BaSrIn2Sn2H2 (Pc)

This crystal was modelled from SrInGeH (P3m1; itself a constructed crystal) by replacing Ge by Sn, then making a 2 + 2 superlattice of Sr and Ba (11-20) planes (on the ordered crystal's own axes).

Method
The geometry is from HSE06 (VASP, 520 eV cutoff) under symmetry constraints. Values from r2SCAN (VASP) and the machine-learned potential SevenNet-l3i5 follow a separate relaxation.

Computing times, on virtual CPUs of a shared Intel Xeon server
Method | k-points | One run
HSE06 (VASP) | 3×2×2 | not given
r2SCAN (VASP) | 5×3×3 | not given
r2SCAN+D3(BJ) (GPAW) | 5×3×3 | 7 min on 8 CPUs
TASK (GPAW) | 5×3×3 | 6.5 min on 4 CPUs
B3LYP (VASP) | 3×2×2 | not given
SevenNet-l3i5 | n/a | under 1 s on 1 CPU
One run is the wall time to compute the 16-atom cell from scratch, at fixed geometry with those k-points, plus any analysis of its bands, orbitals and charges, which differs between methods. Semilocal runs correct the energies, forces and stresses of HSE06 (VASP) for a coarse k-mesh, and a single run's time leaves them out.

The HSE06 k-mesh is coarse, which can put its gap about 0.05 eV off.

Structure
The crystal is monoclinic, Pc (No. 7), with a = 5.347 Å, b = 9.429 Å, c = 8.179 Å, β = 90.0°. Its sites are H 2a (0.097, 0.368, 0.166), 2a (0.088, 0.118, 0.667); Sn 2a (0.589, 0.628, 0.333), 2a (0.602, 0.122, 0.334); Ba 2a (0.022, 0.625, 0.001); Sr 2a (0.021, 0.125, 0.999); In 2a (0.458, 0.372, 0.167), 2a (0.447, 0.122, 0.666). Ba has 3 H at 2.77 to 2.80 Å; Sr has 3 H at 2.69 to 2.75 Å.

Properties
Property | HSE06 | r2SCAN | SevenNet-l3i5
Band gap (eV) | 0.85 | 0.70 | n/a
Formation energy (eV/atom) | −0.481 | −0.540 | −0.435
Volume per atom (Å³) | 25.77 | 25.82 | 26.76
Bulk modulus (GPa) | n/a | n/a | 32
Harmonic-mean hole mass (m_e) | n/a | 0.09 | n/a

In HSE06 the gap is indirect. The hybrid B3LYP in the program VASP disagrees on the band gap, giving 1.26 eV. Local-orbital PBEsol in the program SIESTA disagrees on the band gap, giving 0.37 eV.

Stability
At 0 K, SevenNet-l3i5 finds no imaginary vibration in a supercell of 64 atoms.